Relaxed crystal structures

Ba8Cu8O19 (P1), relaxed in r2SCAN:
{"group": "P1", "cell": {"a": 5.677, "b": 9.278, "c": 9.787, "alpha": 91.56, "beta": 90.57, "gamma": 89.69}, "sites": [["Ba", "1a", 0, 0, 0], ["Ba", "1a", 0.0041, 0.7543, 0.6543], ["Ba", "1a", 0.0168, 0.2515, 0.3243], ["Ba", "1a", 0.5024, 0.5012, 0.4992], ["Ba", "1a", 0.5058, 0.7376, 0.1639], ["Ba", "1a", 0.5005, 0.0076, 0.4918], ["Ba", "1a", 0.518, 0.2732, 0.8169], ["Ba", "1a", 1.0043, 0.5013, 0.997], ["Cu", "1a", 0.0056, 0.8852, 0.314], ["Cu", "1a", 0.0203, 0.3952, 0.6521], ["Cu", "1a", 0.0195, 0.1229, 0.6593], ["Cu", "1a", 0.5045, 0.6278, 0.8188], ["Cu", "1a", 0.5234, 0.3821, 0.15], ["Cu", "1a", 0.5118, 0.9048, 0.7955], ["Cu", "1a", 0.5255, 0.1129, 0.1534], ["Cu", "1a", 1.0075, 0.6111, 0.3153], ["O", "1a", 0.2052, 0.753, 0.3941], ["O", "1a", 0.2516, 0.5087, 0.7465], ["O", "1a", 0.2473, 0.2521, 0.5838], ["O", "1a", 0.2488, 0.0206, 0.7641], ["O", "1a", 0.2886, 0.4785, 0.2384], ["O", "1a", 0.2926, 0.0097, 0.225], ["O", "1a", 0.3094, 0.2398, 0.0816], ["O", "1a", 0.4986, 0.5267, 0.9765], ["O", "1a", 0.4949, 0.7504, 0.66], ["O", "1a", 0.6863, 0.7828, 0.9046], ["O", "1a", 0.7539, 0.4949, 0.2463], ["O", "1a", 0.7491, 0.2403, 0.0793], ["O", "1a", 0.75, -0.0015, 0.2412], ["O", "1a", 0.7883, 0.4974, 0.7399], ["O", "1a", 0.7813, 0.0273, 0.7454], ["O", "1a", 0.8011, 0.2533, 0.5877], ["O", "1a", 0.9988, 0.5196, 0.4762], ["O", "1a", 0.9975, 0.7456, 0.1656], ["O", "1a", 0.997, 0.9868, 0.4741]]}

Li4Cu3Ni3Te2O16 (Cm), relaxed in r2SCAN:
{"group": "Cm", "cell": {"a": 9.996, "b": 5.815, "c": 9.575, "beta": 87.94}, "sites": [["Li", "2a", 0, 0, 0], ["Li", "2a", 0.0076, 0, 0.4999], ["Li", "2a", 0.3408, 0, 0.9278], ["Li", "2a", 0.6834, 0, 0.4274], ["Cu", "2a", 0.176, 0, 0.2258], ["Cu", "4b", 0.0918, 0.2532, 0.7265], ["Ni", "2a", 0.8376, 0, 0.7272], ["Ni", "4b", 0.424, 0.2448, 0.2276], ["Te", "2a", 0.3462, 0, 0.4968], ["Te", "2a", 0.6706, 0, -0.0025], ["O", "2a", 0.0011, 0, 0.3095], ["O", "2a", -0.0007, 0, 0.8109], ["O", "2a", 0.1768, 0, 0.5965], ["O", "2a", 0.3484, 0, 0.1373], ["O", "2a", 0.5003, 0, 0.3657], ["O", "2a", 0.5238, 0, 0.8692], ["O", "2a", 0.682, 0, 0.6335], ["O", "2a", 0.8298, 0, 0.1061], ["O", "4b", 0.084, 0.2517, 0.1024], ["O", "4b", 0.2518, 0.2762, 0.8671], ["O", "4b", 0.278, 0.2289, 0.3645], ["O", "4b", 0.4227, 0.2467, 0.6042]]}

Li4Cu3Ni3Te2O16 (R32), relaxed in r2SCAN:
{"group": "R32", "cell": {"a": 11.78, "c": 14.499}, "sites": [["Li", "6c", 0, 0, 0.3755], ["Li", "18f", 0.8343, 0.1696, 0.0455], ["Cu", "18f", 0.0793, 0.1663, 0.1693], ["Ni", "9e", 0.253, 0, 0.5], ["Ni", "9d", 0.4893, 0, 0], ["Te", "3a", 0, 0, 0], ["Te", "9e", 0.7496, 0, 0.5], ["O", "6c", 0, 0, 0.2387], ["O", "18f", 0.2493, 0.9855, 0.2399], ["O", "18f", 0.0912, 0.9103, 0.4274], ["O", "18f", 0.6513, 0.072, 0.0903], ["O", "18f", 0.3375, 0.1772, 0.9084], ["O", "18f", 0.9246, 0.8506, 0.0819]]}

Li4Cu3Ni3Te2O16 (C2), relaxed in r2SCAN:
{"group": "C2", "cell": {"a": 11.787, "b": 11.724, "c": 8.41, "beta": 90.11}, "sites": [["Li", "4c", 0.1233, 0, 0.3771], ["Li", "4c", 0.1236, 0.2524, 0.1278], ["Li", "4c", 0.1263, 0.4983, 0.3743], ["Li", "4c", 0.1311, 0.7471, 0.1295], ["Cu", "2a", 0, 0.4943, 0], ["Cu", "2b", 0, 0.7553, 0.5], ["Cu", "4c", 0.1286, 0.8778, 0.7431], ["Cu", "4c", 0.2474, 0.4987, 0.0048], ["Ni", "4c", 0.1294, 0.1243, 0.7491], ["Ni", "4c", 0.1289, 0.3689, 0.761], ["Ni", "4c", 0.2466, 0.7526, 0.4913], ["Te", "2a", 0, 0.0025, 0], ["Te", "2b", 0, 0.248, 0.5], ["Te", "4c", 0.1252, 0.624, 0.7489], ["O", "4c", 0.0111, 0.2415, 0.7324], ["O", "4c", 0.0112, 0.5063, 0.7632], ["O", "4c", 0.0127, 0.7466, 0.7402], ["O", "4c", 0.0138, 0.0026, 0.7673], ["O", "4c", 0.1179, 0.3614, 0.5075], ["O", "4c", 0.119, 0.1136, 0.998], ["O", "4c", 0.1199, 0.1359, 0.504], ["O", "4c", 0.1196, 0.8891, 0.9966], ["O", "4c", 0.1229, 0.6296, 0.5212], ["O", "4c", 0.125, 0.8636, 0.5097], ["O", "4c", 0.1258, 0.3861, 0.992], ["O", "4c", 0.1259, 0.6177, 0.9807], ["O", "4c", 0.2349, 0.7471, 0.7449], ["O", "4c", 0.2361, 0.2397, 0.7398], ["O", "4c", 0.2369, 0.0053, 0.7637], ["O", "4c", 0.2385, 0.5059, 0.7605]]}

Cu5Zn4Te3O18 (C2/c), relaxed in r2SCAN:
{"group": "C2/c", "cell": {"a": 14.851, "b": 8.805, "c": 10.348, "beta": 96.44}, "sites": [["Cu", "4e", 0, 0.1672, 0.25], ["Cu", "8f", 0.1511, 0.1664, 0.7642], ["Cu", "8f", 0.1641, 0.3054, 0.0518], ["Zn", "8f", 0.0188, 0.343, 0.5355], ["Zn", "8f", 0.2024, 0.1362, 0.419], ["Te", "4a", 0, 0, 0], ["Te", "8f", 0.1573, 0.4907, 0.2995], ["O", "8f", 0.0714, 0.1532, 0.4198], ["O", "8f", 0.0709, 0.1717, 0.9498], ["O", "8f", 0.0752, 0.011, 0.6625], ["O", "8f", 0.0739, 0.4942, 0.4268], ["O", "8f", 0.0976, 0.3298, 0.1989], ["O", "8f", 0.0984, 0.35, 0.6945], ["O", "8f", 0.2175, 0.3327, 0.8864], ["O", "8f", 0.2364, 0.3508, 0.4005], ["O", "8f", 0.2482, 0.4705, 0.1691]]}
